Relaxed point defects in BaLiN (P42/mmc)

Each is one defect in a periodic cell, named by the atoms that it adds and removes. Nearby atoms may have rearranged, and its site needn't be the most stable one. Unless it was free, the lattice is the bulk crystal's, which may come from another functional.

One N vacancy (Ba16Li16N15), relaxed in r2SCAN:
47
Lattice="0 -8.0235 7.6776 -8.0235 0 7.6776 -16.0469 -16.0469 15.3552" pbc="T T T"
N -1.975 -3.993 3.863
Ba -4.058 -4.001 5.755
N -8.023 -6.018 7.678
Li -6.117 -6.018 7.678
N -4.226 -6.018 7.678
Li -2.391 -6.018 7.678
N -8.023 -1.992 7.678
Ba -8.023 -8.005 9.582
Ba -4.058 -8.034 9.6
Ba -8.023 -4.03 9.582
Li -10.025 -10.029 11.516
Li -6.022 -10.029 11.516
N -9.998 -8.042 11.541
N -6.049 -8.042 11.541
Li -10.01 -6.018 11.576
Ba -11.989 -12.024 13.433
Ba -8.023 -8.097 13.382
Ba -12.082 -8.034 13.433
Ba -8.023 -12.054 13.451
Li -13.656 -14.041 15.355
N -11.821 -14.041 15.355
Li -9.93 -14.041 15.355
Li -14.041 -10.062 15.355
N -16.047 -10.043 15.355
N -12.035 -10.029 15.355
Li -10.029 -9.997 15.355
Ba -16.047 -16.121 17.329
Ba -11.989 -16.058 17.277
Ba -16.047 -11.961 17.329
Ba -11.989 -12.024 17.277
Li -18.033 -14.041 19.134
Li -14.061 -14.041 19.134
N -14.072 -20.04 19.218
Li -18.048 -18.053 19.194
Li -14.045 -18.053 19.194
N -18.022 -16.065 19.17
N -14.072 -16.065 19.17
N -18.022 -12.017 19.17
N -14.072 -12.017 19.17
Ba -16.047 -19.985 21.059
Ba -20.012 -16.058 21.111
Ba -16.047 -16.028 21.128
N -20.059 -18.053 23.033
Li -18.053 -18.085 23.033
Li -22.064 -18.02 23.033
Ba -20.105 -20.048 24.955
Li -22.084 -22.065 26.932
